Relaxed structures from a DFT study of the etch step (*O)3Ge(OH) + HF(g) + H2O(g) → (*O)3GeF + H2O(g) + H2O(g) (HF replacing OH, with H2O as the proton's relay; Ge in place of the reacting Si atom) on α-cristobalite SiO2(101) with 4.9 single silanols per nm²

They can include metastable forms, forms that only their symmetry keeps from distorting, and reference structures, such as a clean host or a free molecule. Many lattices were held, and may come from another functional. Learned potentials proposed many of the starting structures, and made any amorphous part.

A slab (1 F, 1 Ge, 19 H, 65 O and 31 Si atoms), relaxed in r2SCAN+rVV10 with the first 40 atoms held:
117
Lattice="12.8567 0 0 -2.0524 12.6918 0 0 0 25" pbc="T T F"
H 7.08 2.814 6
H 3.353 5.987 6
H -0.375 9.16 6
H 8.755 12.333 6
H 1.73 0.184 6.474
H 10.859 3.357 6.474
H 7.132 6.53 6.474
H 3.405 9.703 6.474
O 5.86 1.102 7.332
O 2.133 4.275 7.332
O 11.262 7.448 7.332
O 7.535 10.621 7.332
Si 6.589 2.542 7.355
Si 2.862 5.715 7.355
Si -0.866 8.888 7.355
Si 8.264 12.061 7.355
Si 2.254 0.295 7.843
O 9.267 0.518 7.774
Si 11.383 3.467 7.843
O 5.539 3.691 7.774
Si 7.656 6.64 7.843
O 1.812 6.864 7.774
Si 3.929 9.813 7.843
O 10.941 10.037 7.774
O 0 2.816 7.898
O 9.129 5.989 7.898
O 5.402 9.162 7.898
O 1.675 12.335 7.898
Si 5.232 0.017 8.345
O 2.383 1.84 8.29
Si 1.505 3.19 8.345
O 11.512 5.013 8.29
Si 10.634 6.363 8.345
O 7.785 8.186 8.29
Si 6.907 9.536 8.345
O 4.058 11.358 8.29
O 7.806 2.577 8.414
O 4.078 5.75 8.414
O 0.351 8.923 8.414
O 9.481 12.096 8.414
Si 10.775 11.237 8.85
Si 9.108 1.718 8.853
O 10.408 2.676 8.867
Si 5.379 4.894 8.857
O 6.682 5.848 8.864
Si 1.651 8.065 8.855
O 2.954 9.021 8.865
O -0.773 12.187 8.867
O 1.53 3.868 9.803
O 10.655 7.02 9.818
O 6.965 10.178 9.816
O 5.219 0.608 9.859
O 10.519 10.661 10.334
O 8.931 1.141 10.358
O 5.207 4.335 10.366
O 1.462 7.496 10.355
O 0.141 2.172 11.222
Si 0.865 3.621 11.245
O 9.158 5.403 11.234
O 5.504 8.468 11.182
Si 6.252 9.904 11.226
Si 4.541 0.433 11.319
Si 9.974 6.802 11.258
O 1.704 11.714 11.386
O 5.166 11.079 11.481
O 3.546 1.671 11.619
O -0.193 4.799 11.57
O 8.97 8.023 11.588
Si 9.462 1.406 11.87
Si 5.679 4.538 11.905
Si 1.922 7.711 11.895
Si 11.042 10.856 11.854
O -0.373 10.156 11.999
O 10.929 0.791 12.115
O 3.406 7.115 12.134
O 9.569 2.983 12.19
O 7.152 3.93 12.163
O -1.627 12.419 12.215
O 5.783 6.102 12.306
O 2.021 9.27 12.293
Si 12.488 1.126 12.359
O 2.031 3.702 12.358
Si 8.7 4.332 12.366
O 11.132 6.797 12.389
Si 4.953 7.485 12.357
O 7.376 9.981 12.387
Si 1.119 10.611 12.432
O 5.677 0.5 12.49
Si -0.407 5.918 12.727
Si 8.713 9.133 12.742
Si 3.32 2.808 12.763
O 0.878 6.894 12.827
O 9.973 10.137 12.841
Ge 5.063 12.254 12.754
O 8.44 0.672 12.9
O 4.63 3.756 12.852
O -0.122 1.793 13.822
O 8.953 4.976 13.843
O 5.182 8.255 13.785
O 1.058 11.145 13.942
H 0.797 1.778 14.141
H 9.877 4.966 14.139
O -0.775 5.187 14.137
H 6.088 8.21 14.13
O 2.892 2.173 14.186
O 8.34 8.403 14.151
H 4.926 10.419 14.167
H -0.349 4.342 14.325
O 4.957 11.386 14.284
H 8.776 7.567 14.355
H 1.674 11.747 14.383
H 3.485 1.575 14.677
F 4.34 0.363 15.469
H 4.878 12.291 15.726
H 5.269 0.384 15.879
H 7.114 1.035 16.326
O 6.563 0.247 16.372

A slab (1 F, 1 Ge, 19 H, 65 O and 31 Si atoms), relaxed in r2SCAN+rVV10 with the first 40 atoms held:
117
Lattice="12.8567 0 0 -2.0524 12.6918 0 0 0 25" pbc="T T F"
H 7.08 2.814 6
H 3.353 5.987 6
H -0.375 9.16 6
H 8.755 12.333 6
H 1.73 0.184 6.474
H 10.859 3.357 6.474
H 7.132 6.53 6.474
H 3.405 9.703 6.474
O 5.86 1.102 7.332
O 2.133 4.275 7.332
O 11.262 7.448 7.332
O 7.535 10.621 7.332
Si 6.589 2.542 7.355
Si 2.862 5.715 7.355
Si -0.866 8.888 7.355
Si 8.264 12.061 7.355
Si 2.254 0.295 7.843
O 9.267 0.518 7.774
Si 11.383 3.467 7.843
O 5.539 3.691 7.774
Si 7.656 6.64 7.843
O 1.812 6.864 7.774
Si 3.929 9.813 7.843
O 10.941 10.037 7.774
O 0 2.816 7.898
O 9.129 5.989 7.898
O 5.402 9.162 7.898
O 1.675 12.335 7.898
Si 5.232 0.017 8.345
O 2.383 1.84 8.29
Si 1.505 3.19 8.345
O 11.512 5.013 8.29
Si 10.634 6.363 8.345
O 7.785 8.186 8.29
Si 6.907 9.536 8.345
O 4.058 11.358 8.29
O 7.806 2.577 8.414
O 4.078 5.75 8.414
O 0.351 8.923 8.414
O 9.481 12.096 8.414
Si 5.38 4.892 8.849
Si 9.106 1.717 8.854
O 10.408 2.675 8.865
O 6.68 5.851 8.866
Si 1.651 8.066 8.85
O 2.954 9.02 8.868
Si 10.777 11.238 8.85
O -0.774 12.189 8.867
O 5.25 0.61 9.847
O 1.553 3.857 9.812
O 10.665 7.005 9.824
O 6.888 10.205 9.819
O 8.917 1.134 10.346
O 5.2 4.307 10.344
O 1.458 7.482 10.347
O 10.549 10.656 10.34
O 0.217 2.108 11.207
O 9.242 5.295 11.217
O 5.476 8.503 11.193
O 1.671 11.659 11.249
Si 4.543 0.371 11.277
Si 0.912 3.569 11.258
Si 10.002 6.725 11.262
Si 6.214 9.964 11.266
O 3.537 1.617 11.551
O -0.16 4.729 11.604
O 8.965 7.914 11.608
O 5.168 11.104 11.699
Si 9.468 1.303 11.861
Si 5.699 4.495 11.873
Si 1.936 7.668 11.881
Si 11.053 10.817 11.869
O 10.973 0.74 12.009
O 7.174 3.895 12.111
O 3.418 7.066 12.116
O -0.351 10.138 12.052
O 5.805 6.069 12.25
Si 12.504 1.083 12.332
O 9.555 2.875 12.256
Si 4.968 7.442 12.303
O 2.053 9.23 12.288
O -1.608 12.369 12.277
O 2.067 3.637 12.389
Si 8.726 4.252 12.357
O 11.165 6.743 12.389
O 7.402 9.924 12.373
Si 1.168 10.584 12.356
O 5.598 0.412 12.494
Si 3.368 2.729 12.721
Si -0.378 5.865 12.74
Si 8.716 9.059 12.726
O 4.659 3.701 12.821
O 0.901 6.856 12.824
O 9.993 10.049 12.827
O 8.558 0.451 12.866
Ge 4.987 12.291 13.055
O -0.159 1.781 13.797
O 8.944 4.954 13.815
O 5.216 8.155 13.776
O 1.297 11.243 13.843
H 4.781 9.791 13.89
H 0.744 1.735 14.148
O 3.009 2.013 14.14
H 6.14 8.111 14.08
O 8.334 8.34 14.148
H 9.85 4.912 14.157
O -0.724 5.148 14.163
O 4.549 10.721 14.166
H -0.37 4.26 14.297
H 8.722 7.471 14.309
H 2.089 11 14.333
H 3.511 1.221 14.364
F 6.859 0.353 14.686
H 4.808 10.843 15.141
H 5.235 12.232 16.253
O 5.206 11.317 16.59
H 6.099 11.109 16.883

A slab (1 F, 1 Ge, 19 H, 65 O and 31 Si atoms), relaxed in r2SCAN+rVV10 with the first 40 atoms held:
117
Lattice="12.8567 0 0 -2.0524 12.6918 0 0 0 25" pbc="T T F"
H 7.08 2.814 6
H 3.353 5.987 6
H -0.375 9.16 6
H 8.755 12.333 6
H 1.73 0.184 6.474
H 10.859 3.357 6.474
H 7.132 6.53 6.474
H 3.405 9.703 6.474
O 5.86 1.102 7.332
O 2.133 4.275 7.332
O 11.262 7.448 7.332
O 7.535 10.621 7.332
Si 6.589 2.542 7.355
Si 2.862 5.715 7.355
Si -0.866 8.888 7.355
Si 8.264 12.061 7.355
Si 2.254 0.295 7.843
O 9.267 0.518 7.774
Si 11.383 3.467 7.843
O 5.539 3.691 7.774
Si 7.656 6.64 7.843
O 1.812 6.864 7.774
Si 3.929 9.813 7.843
O 10.941 10.037 7.774
O 0 2.816 7.898
O 9.129 5.989 7.898
O 5.402 9.162 7.898
O 1.675 12.335 7.898
Si 5.232 0.017 8.345
O 2.383 1.84 8.29
Si 1.505 3.19 8.345
O 11.512 5.013 8.29
Si 10.634 6.363 8.345
O 7.785 8.186 8.29
Si 6.907 9.536 8.345
O 4.058 11.358 8.29
O 7.806 2.577 8.414
O 4.078 5.75 8.414
O 0.351 8.923 8.414
O 9.481 12.096 8.414
Si 5.38 4.893 8.849
Si 1.651 8.065 8.85
Si 9.106 1.717 8.854
O 10.408 2.675 8.865
O 6.681 5.851 8.867
O 2.954 9.02 8.868
Si 10.777 11.238 8.851
O -0.774 12.19 8.867
O 5.25 0.61 9.847
O 1.553 3.855 9.813
O 10.662 7.004 9.825
O 6.889 10.207 9.818
O 8.916 1.134 10.345
O 5.2 4.309 10.345
O 1.455 7.478 10.344
O 10.552 10.656 10.342
O 0.21 2.11 11.206
O 9.243 5.294 11.22
O 5.478 8.5 11.187
O 1.668 11.658 11.243
Si 4.538 0.37 11.274
Si 0.909 3.568 11.258
Si 10.002 6.725 11.265
Si 6.214 9.963 11.264
O 3.533 1.617 11.548
O -0.16 4.731 11.603
O 8.965 7.913 11.616
O 5.164 11.101 11.696
Si 9.465 1.301 11.861
Si 5.699 4.495 11.874
Si 1.935 7.667 11.877
Si 11.054 10.819 11.871
O 10.969 0.737 12.013
O 7.173 3.895 12.113
O 3.417 7.064 12.107
O -0.352 10.139 12.062
Si 12.5 1.084 12.333
O 9.553 2.873 12.258
O 5.805 6.069 12.253
Si 4.967 7.441 12.297
O 2.055 9.229 12.278
O -1.609 12.372 12.277
O 2.063 3.632 12.392
Si 8.725 4.25 12.359
O 11.167 6.745 12.39
O 7.4 9.924 12.373
Si 1.17 10.583 12.354
O 5.59 0.41 12.493
Si 3.367 2.727 12.72
Si -0.377 5.866 12.741
Si 8.715 9.062 12.73
O 4.657 3.699 12.819
O 0.902 6.857 12.824
O 9.99 10.054 12.828
O 8.551 0.45 12.862
Ge 4.979 12.288 13.05
O -0.163 1.783 13.797
O 8.943 4.952 13.819
O 5.207 8.159 13.769
O 1.311 11.237 13.841
H 4.762 9.788 13.882
O 3.014 2.01 14.14
H 6.129 8.117 14.079
H 0.738 1.729 14.152
H 9.849 4.912 14.159
O -0.721 5.147 14.163
O 8.334 8.351 14.156
O 4.531 10.717 14.162
H -0.369 4.258 14.294
H 8.721 7.483 14.322
H 2.128 11.022 14.304
H 3.532 1.23 14.371
F 6.854 0.346 14.684
H 4.818 10.837 15.128
H 5.318 12.218 16.235
O 5.293 11.298 16.559
H 6.194 11.073 16.81

A slab (1 F, 1 Ge, 19 H, 65 O and 31 Si atoms), relaxed in r2SCAN+rVV10 with the first 40 atoms held:
117
Lattice="12.8567 0 0 -2.0524 12.6918 0 0 0 25" pbc="T T F"
H 7.08 2.814 6
H 3.353 5.987 6
H -0.375 9.16 6
H 8.755 12.333 6
H 1.73 0.184 6.474
H 10.859 3.357 6.474
H 7.132 6.53 6.474
H 3.405 9.703 6.474
O 5.86 1.102 7.332
O 2.133 4.275 7.332
O 11.262 7.448 7.332
O 7.535 10.621 7.332
Si 6.589 2.542 7.355
Si 2.862 5.715 7.355
Si -0.866 8.888 7.355
Si 8.264 12.061 7.355
Si 2.254 0.295 7.843
O 9.267 0.518 7.774
Si 11.383 3.467 7.843
O 5.539 3.691 7.774
Si 7.656 6.64 7.843
O 1.812 6.864 7.774
Si 3.929 9.813 7.843
O 10.941 10.037 7.774
O 0 2.816 7.898
O 9.129 5.989 7.898
O 5.402 9.162 7.898
O 1.675 12.335 7.898
Si 5.232 0.017 8.345
O 2.383 1.84 8.29
Si 1.505 3.19 8.345
O 11.512 5.013 8.29
Si 10.634 6.363 8.345
O 7.785 8.186 8.29
Si 6.907 9.536 8.345
O 4.058 11.358 8.29
O 7.806 2.577 8.414
O 4.078 5.75 8.414
O 0.351 8.923 8.414
O 9.481 12.096 8.414
Si 9.108 1.721 8.848
O 10.409 2.676 8.866
Si 5.378 4.892 8.856
O 6.68 5.849 8.864
Si 1.648 8.064 8.852
O 2.955 9.017 8.867
Si 10.779 11.237 8.853
O -0.773 12.191 8.865
O 5.263 0.627 9.842
O 1.545 3.857 9.812
O 10.659 7.025 9.815
O 6.911 10.157 9.836
O 1.43 7.481 10.341
O 10.554 10.671 10.347
O 8.932 1.144 10.351
O 5.199 4.316 10.357
O 0.14 2.169 11.215
O 9.125 5.428 11.212
Si 4.533 0.414 11.265
Si 0.88 3.608 11.255
Si 9.968 6.81 11.251
O 5.509 8.473 11.3
Si 6.255 9.909 11.286
O 1.711 11.688 11.264
O 3.51 1.638 11.529
O -0.17 4.791 11.582
O 8.985 8.045 11.583
O 5.178 11.087 11.59
Si 9.477 1.44 11.85
Si 5.67 4.497 11.899
Si 1.909 7.685 11.875
Si 11.073 10.87 11.87
O -0.332 10.201 12.05
O 10.928 0.796 12.103
O 9.601 3.02 12.146
O 7.155 3.905 12.137
O 3.379 7.049 12.079
O -1.618 12.435 12.24
Si 8.693 4.344 12.342
O 5.757 6.057 12.312
O 2.047 9.244 12.26
Si 12.483 1.134 12.358
O 2.035 3.648 12.391
O 11.123 6.777 12.383
Si 4.91 7.428 12.393
O 7.414 10 12.409
Si 1.197 10.62 12.388
O 5.638 0.526 12.463
Si 3.326 2.726 12.721
Si -0.413 5.909 12.733
O 4.63 3.678 12.83
O 0.86 6.9 12.828
Si 8.745 9.139 12.757
Ge 5.055 12.359 12.755
O 8.444 0.746 12.891
O 10.01 10.14 12.851
O -0.144 1.817 13.819
O 8.938 4.988 13.818
O 1.41 11.288 13.836
O 4.993 8.093 13.881
O 2.957 1.961 14.111
H 9.854 4.959 14.135
O -0.782 5.176 14.141
H 0.765 1.772 14.155
H 5.878 8.255 14.234
O 8.399 8.401 14.164
H 3.341 1.086 14.261
H -0.379 4.317 14.315
H 8.777 7.528 14.322
F 4.943 11.654 14.324
H 1.901 10.697 14.486
H 3.412 9.151 14.822
O 2.754 9.624 15.354
H 3.276 10.084 16.042
H 4.819 11.562 16.275
O 4.327 11.18 17.012
H 4.99 10.861 17.631

A slab (1 F, 1 Ge, 19 H, 65 O and 31 Si atoms), relaxed in r2SCAN+rVV10 with the first 40 atoms held:
117
Lattice="12.8567 0 0 -2.0524 12.6918 0 0 0 25" pbc="T T F"
H 7.08 2.814 6
H 3.353 5.987 6
H -0.375 9.16 6
H 8.755 12.333 6
H 1.73 0.184 6.474
H 10.859 3.357 6.474
H 7.132 6.53 6.474
H 3.405 9.703 6.474
O 5.86 1.102 7.332
O 2.133 4.275 7.332
O 11.262 7.448 7.332
O 7.535 10.621 7.332
Si 6.589 2.542 7.355
Si 2.862 5.715 7.355
Si -0.866 8.888 7.355
Si 8.264 12.061 7.355
Si 2.254 0.295 7.843
O 9.267 0.518 7.774
Si 11.383 3.467 7.843
O 5.539 3.691 7.774
Si 7.656 6.64 7.843
O 1.812 6.864 7.774
Si 3.929 9.813 7.843
O 10.941 10.037 7.774
O 0 2.816 7.898
O 9.129 5.989 7.898
O 5.402 9.162 7.898
O 1.675 12.335 7.898
Si 5.232 0.017 8.345
O 2.383 1.84 8.29
Si 1.505 3.19 8.345
O 11.512 5.013 8.29
Si 10.634 6.363 8.345
O 7.785 8.186 8.29
Si 6.907 9.536 8.345
O 4.058 11.358 8.29
O 7.806 2.577 8.414
O 4.078 5.75 8.414
O 0.351 8.923 8.414
O 9.481 12.096 8.414
Si 9.107 1.719 8.854
O 10.408 2.677 8.864
Si 5.378 4.888 8.852
O 6.678 5.848 8.867
Si 1.65 8.068 8.852
O 2.957 9.016 8.869
Si 10.775 11.238 8.85
O -0.773 12.187 8.866
O 5.28 0.634 9.836
O 1.549 3.851 9.815
O 10.674 7.019 9.818
O 6.909 10.162 9.832
O 5.184 4.285 10.338
O 10.519 10.673 10.34
O 8.93 1.157 10.359
O 1.446 7.522 10.366
O 0.134 2.166 11.222
O 9.175 5.393 11.212
O 1.729 11.667 11.206
Si 4.565 0.396 11.261
Si 0.898 3.593 11.262
Si 9.996 6.788 11.257
O 5.527 8.486 11.309
Si 6.26 9.938 11.29
O 3.519 1.607 11.522
O -0.125 4.8 11.595
O 8.996 8.007 11.592
O 5.193 11.104 11.607
Si 9.448 1.412 11.876
Si 5.673 4.462 11.872
Si 1.92 7.728 11.897
Si 11.046 10.862 11.858
O -0.348 10.193 11.982
O 10.916 0.782 12.101
O 7.164 3.889 12.094
O 3.39 7.102 12.137
O 9.598 2.993 12.199
O -1.637 12.422 12.246
Si 8.697 4.323 12.339
O 5.755 6.03 12.25
O 2.02 9.278 12.347
Si 1.157 10.656 12.34
Si 12.465 1.126 12.36
O 2.057 3.625 12.391
O 11.16 6.772 12.386
Si 4.954 7.417 12.374
O 7.438 9.991 12.396
O 5.632 0.476 12.477
Si 3.344 2.691 12.717
Si -0.379 5.906 12.748
O 4.644 3.653 12.823
Si 8.746 9.111 12.756
O 8.422 0.718 12.903
O 0.894 6.92 12.873
O 10.022 10.102 12.856
Ge 5.04 12.296 12.889
O -0.156 1.817 13.818
O 8.888 5.013 13.806
O 1.245 11.441 13.754
O 5.092 7.992 13.901
O 2.978 1.923 14.104
H 3.287 1.009 14.189
H 0.752 1.761 14.158
H 9.769 4.929 14.196
O -0.698 5.179 14.168
H 5.977 8.207 14.233
O 8.383 8.359 14.152
H -0.384 4.273 14.283
H 8.71 7.459 14.271
H 1.703 10.995 14.496
O 5.007 11.616 14.478
H 4.2 11.127 14.716
H 2.096 7.445 14.803
H 3.639 7.717 14.876
O 2.787 7.85 15.346
H 2.729 9.222 15.444
F 2.778 10.244 15.496

A slab (1 F, 1 Ge, 19 H, 65 O and 31 Si atoms), relaxed in r2SCAN+rVV10 with the first 40 atoms held:
117
Lattice="12.8567 0 0 -2.0524 12.6918 0 0 0 25" pbc="T T F"
H 7.08 2.814 6
H 3.353 5.987 6
H -0.375 9.16 6
H 8.755 12.333 6
H 1.73 0.184 6.474
H 10.859 3.357 6.474
H 7.132 6.53 6.474
H 3.405 9.703 6.474
O 5.86 1.102 7.332
O 2.133 4.275 7.332
O 11.262 7.448 7.332
O 7.535 10.621 7.332
Si 6.589 2.542 7.355
Si 2.862 5.715 7.355
Si -0.866 8.888 7.355
Si 8.264 12.061 7.355
Si 2.254 0.295 7.843
O 9.267 0.518 7.774
Si 11.383 3.467 7.843
O 5.539 3.691 7.774
Si 7.656 6.64 7.843
O 1.812 6.864 7.774
Si 3.929 9.813 7.843
O 10.941 10.037 7.774
O 0 2.816 7.898
O 9.129 5.989 7.898
O 5.402 9.162 7.898
O 1.675 12.335 7.898
Si 5.232 0.017 8.345
O 2.383 1.84 8.29
Si 1.505 3.19 8.345
O 11.512 5.013 8.29
Si 10.634 6.363 8.345
O 7.785 8.186 8.29
Si 6.907 9.536 8.345
O 4.058 11.358 8.29
O 7.806 2.577 8.414
O 4.078 5.75 8.414
O 0.351 8.923 8.414
O 9.481 12.096 8.414
Si 9.103 1.718 8.848
Si 10.78 11.24 8.849
O 10.408 2.671 8.867
Si 5.379 4.891 8.856
O 6.68 5.849 8.865
Si 1.65 8.065 8.854
O 2.955 9.019 8.867
O -0.773 12.193 8.866
O 5.269 0.632 9.838
O 1.547 3.842 9.818
O 10.641 7.021 9.823
O 6.925 10.166 9.828
O 8.886 1.127 10.336
O 10.573 10.671 10.346
O 5.206 4.305 10.353
O 1.444 7.499 10.354
O 9.207 5.361 11.241
O 5.535 8.442 11.247
Si 4.566 0.423 11.272
O 0.154 2.176 11.275
Si 0.904 3.606 11.273
Si 9.995 6.771 11.278
Si 6.246 9.895 11.263
O 1.725 11.699 11.271
O 3.544 1.646 11.542
O -0.135 4.799 11.591
O 5.156 11.051 11.571
O 8.976 7.97 11.663
Si 9.466 1.356 11.83
Si 5.708 4.479 11.887
Si 1.943 7.693 11.885
Si 11.091 10.874 11.867
O 10.928 0.692 11.968
O 7.189 3.875 12.103
O 3.414 7.061 12.076
O -0.314 10.205 12.065
O 9.618 2.929 12.165
Si 12.442 1.108 12.349
O 5.795 6.039 12.291
O 2.066 9.254 12.284
O -1.606 12.432 12.265
O 2.068 3.65 12.398
Si 8.733 4.27 12.352
O 11.168 6.785 12.392
Si 4.957 7.416 12.372
O 7.414 9.981 12.385
Si 1.217 10.623 12.38
O 5.666 0.493 12.467
Si 3.365 2.735 12.736
Si -0.371 5.913 12.746
Si 8.75 9.147 12.746
O 4.678 3.67 12.837
O 0.902 6.906 12.844
O 10.027 10.124 12.831
Ge 5.054 12.275 12.812
O 8.476 0.638 12.889
O -0.258 1.808 13.812
O 8.952 4.892 13.838
O 5.096 8.097 13.841
O 1.472 11.212 13.87
H 1.304 12.146 14.048
O 3.104 1.947 14.137
H 9.863 4.881 14.164
O -0.728 5.176 14.154
H 5.981 8.11 14.227
O 8.392 8.546 14.232
H -0.348 4.301 14.302
H 2.184 1.955 14.43
O 5.024 11.561 14.414
H 12.166 1.275 14.513
H 4.305 10.922 14.521
H 8.93 7.827 14.577
H 7.839 10.168 15.238
H 6.697 11.231 15.154
F 11.412 0.004 15.33
H 8.604 12.048 15.382
O 7.573 11.049 15.545

A slab (1 F, 1 Ge, 19 H, 65 O and 31 Si atoms), relaxed in r2SCAN+rVV10 with the first 40 atoms held:
117
Lattice="12.8567 0 0 -2.0524 12.6918 0 0 0 25" pbc="T T F"
H 7.08 2.814 6
H 3.353 5.987 6
H -0.375 9.16 6
H 8.755 12.333 6
H 1.73 0.184 6.474
H 10.859 3.357 6.474
H 7.132 6.53 6.474
H 3.405 9.703 6.474
O 5.86 1.102 7.332
O 2.133 4.275 7.332
O 11.262 7.448 7.332
O 7.535 10.621 7.332
Si 6.589 2.542 7.355
Si 2.862 5.715 7.355
Si -0.866 8.888 7.355
Si 8.264 12.061 7.355
Si 2.254 0.295 7.843
O 9.267 0.518 7.774
Si 11.383 3.467 7.843
O 5.539 3.691 7.774
Si 7.656 6.64 7.843
O 1.812 6.864 7.774
Si 3.929 9.813 7.843
O 10.941 10.037 7.774
O 0 2.816 7.898
O 9.129 5.989 7.898
O 5.402 9.162 7.898
O 1.675 12.335 7.898
Si 5.232 0.017 8.345
O 2.383 1.84 8.29
Si 1.505 3.19 8.345
O 11.512 5.013 8.29
Si 10.634 6.363 8.345
O 7.785 8.186 8.29
Si 6.907 9.536 8.345
O 4.058 11.358 8.29
O 7.806 2.577 8.414
O 4.078 5.75 8.414
O 0.351 8.923 8.414
O 9.481 12.096 8.414
Si 10.775 11.238 8.849
Si 9.108 1.719 8.855
O 10.408 2.677 8.866
Si 5.379 4.894 8.858
O 6.682 5.848 8.864
Si 1.65 8.064 8.852
O 2.952 9.022 8.866
O -0.771 12.187 8.867
O 1.525 3.875 9.798
O 10.662 7.026 9.814
O 6.966 10.177 9.817
O 5.216 0.595 9.866
O 1.459 7.475 10.344
O 10.523 10.677 10.341
O 8.936 1.148 10.361
O 5.2 4.336 10.367
O 0.18 2.156 11.228
Si 0.876 3.619 11.245
O 9.177 5.393 11.217
O 5.495 8.476 11.18
Si 6.252 9.909 11.228
Si 4.547 0.434 11.331
Si 9.982 6.796 11.253
O 1.671 11.732 11.405
O 5.179 11.09 11.491
O 3.559 1.678 11.632
O -0.2 4.778 11.579
O 8.971 8.011 11.583
Si 9.467 1.407 11.875
Si 5.687 4.539 11.903
Si 1.927 7.681 11.881
Si 11.033 10.858 11.865
O -0.378 10.162 12.018
O 10.941 0.797 12.106
O 7.163 3.931 12.136
O 3.412 7.097 12.123
O 9.577 2.983 12.205
O 2.057 3.729 12.336
O 5.796 6.105 12.298
Si 4.958 7.481 12.35
O 2.022 9.246 12.265
O -1.625 12.414 12.264
Si 12.495 1.132 12.372
Si 8.707 4.334 12.359
O 11.142 6.797 12.383
O 7.376 9.965 12.391
Si 1.131 10.582 12.414
O 5.677 0.487 12.504
Si -0.408 5.905 12.73
Si 8.711 9.113 12.744
Si 3.33 2.825 12.766
O 0.884 6.875 12.822
O 9.969 10.124 12.842
Ge 5.07 12.253 12.783
O 8.45 0.667 12.898
O 4.648 3.759 12.863
O -0.127 1.821 13.826
O 8.943 5.01 13.823
O 5.179 8.248 13.782
O 1.279 11.01 13.969
H 0.796 1.856 14.135
O -0.776 5.187 14.145
O 8.35 8.369 14.148
H 5.061 10.391 14.108
O 2.848 2.205 14.174
H 9.851 4.964 14.158
H 6.071 8.166 14.154
H -0.376 4.329 14.329
H 8.744 7.504 14.313
O 4.958 11.344 14.287
H 1.044 11.882 14.318
H 3.362 1.615 14.759
H 3.815 11.355 15.593
H 2.501 10.58 15.688
F 3.615 0.359 15.789
H 2.252 12.315 16.023
O 3.037 11.222 16.182

A slab (1 F, 1 Ge, 19 H, 65 O and 31 Si atoms), relaxed in r2SCAN+rVV10 with the first 40 atoms held:
117
Lattice="12.8567 0 0 -2.0524 12.6918 0 0 0 25" pbc="T T F"
H 7.08 2.814 6
H 3.353 5.987 6
H -0.375 9.16 6
H 8.755 12.333 6
H 1.73 0.184 6.474
H 10.859 3.357 6.474
H 7.132 6.53 6.474
H 3.405 9.703 6.474
O 5.86 1.102 7.332
O 2.133 4.275 7.332
O 11.262 7.448 7.332
O 7.535 10.621 7.332
Si 6.589 2.542 7.355
Si 2.862 5.715 7.355
Si -0.866 8.888 7.355
Si 8.264 12.061 7.355
Si 2.254 0.295 7.843
O 9.267 0.518 7.774
Si 11.383 3.467 7.843
O 5.539 3.691 7.774
Si 7.656 6.64 7.843
O 1.812 6.864 7.774
Si 3.929 9.813 7.843
O 10.941 10.037 7.774
O 0 2.816 7.898
O 9.129 5.989 7.898
O 5.402 9.162 7.898
O 1.675 12.335 7.898
Si 5.232 0.017 8.345
O 2.383 1.84 8.29
Si 1.505 3.19 8.345
O 11.512 5.013 8.29
Si 10.634 6.363 8.345
O 7.785 8.186 8.29
Si 6.907 9.536 8.345
O 4.058 11.358 8.29
O 7.806 2.577 8.414
O 4.078 5.75 8.414
O 0.351 8.923 8.414
O 9.481 12.096 8.414
Si 10.775 11.237 8.849
Si 9.108 1.718 8.853
O 10.408 2.677 8.867
Si 5.379 4.894 8.857
O 6.682 5.848 8.864
Si 1.651 8.065 8.855
O 2.954 9.021 8.865
O -0.773 12.187 8.867
O 1.53 3.866 9.804
O 10.655 7.022 9.817
O 6.965 10.178 9.816
O 5.22 0.607 9.86
O 10.516 10.659 10.332
O 8.932 1.139 10.358
O 5.205 4.335 10.366
O 1.463 7.494 10.355
O 0.147 2.17 11.228
Si 0.869 3.619 11.248
O 9.166 5.399 11.232
O 5.51 8.465 11.183
Si 6.255 9.902 11.227
Si 4.544 0.43 11.32
Si 9.976 6.801 11.258
O 1.705 11.713 11.387
O 5.167 11.074 11.483
O 3.549 1.668 11.622
O -0.19 4.796 11.574
O 8.969 8.018 11.591
Si 9.465 1.402 11.869
Si 5.682 4.536 11.904
Si 1.926 7.709 11.894
Si 11.044 10.851 11.851
O -0.371 10.15 11.989
O 10.932 0.785 12.112
O 3.409 7.113 12.133
O 9.573 2.978 12.19
O 7.157 3.928 12.152
O -1.623 12.414 12.213
O 5.785 6.099 12.308
O 2.025 9.269 12.291
Si 12.491 1.12 12.36
O 2.038 3.702 12.358
Si 8.704 4.329 12.363
O 11.135 6.797 12.388
Si 4.957 7.482 12.358
O 7.379 9.98 12.387
Si 1.118 10.606 12.428
O 5.68 0.496 12.491
Si -0.404 5.918 12.728
Si 8.715 9.131 12.743
Si 3.325 2.807 12.765
O 0.881 6.893 12.826
O 9.977 10.132 12.84
Ge 5.066 12.25 12.756
O 8.443 0.668 12.898
O 4.638 3.75 12.855
O -0.121 1.781 13.826
O 8.953 4.972 13.84
O 5.184 8.254 13.786
O 1.049 11.136 13.939
H 0.797 1.769 14.145
H 9.876 4.966 14.137
O -0.774 5.191 14.14
H 6.09 8.211 14.131
O 2.895 2.174 14.188
O 8.34 8.404 14.153
H 4.928 10.417 14.168
H -0.339 4.354 14.339
O 4.957 11.383 14.287
H 8.776 7.57 14.361
H 1.659 11.741 14.384
H 3.483 1.571 14.679
F 4.307 0.345 15.478
H 4.847 12.27 15.737
H 5.233 0.358 15.894
O 6.524 0.212 16.394
H 7.067 1.006 16.359
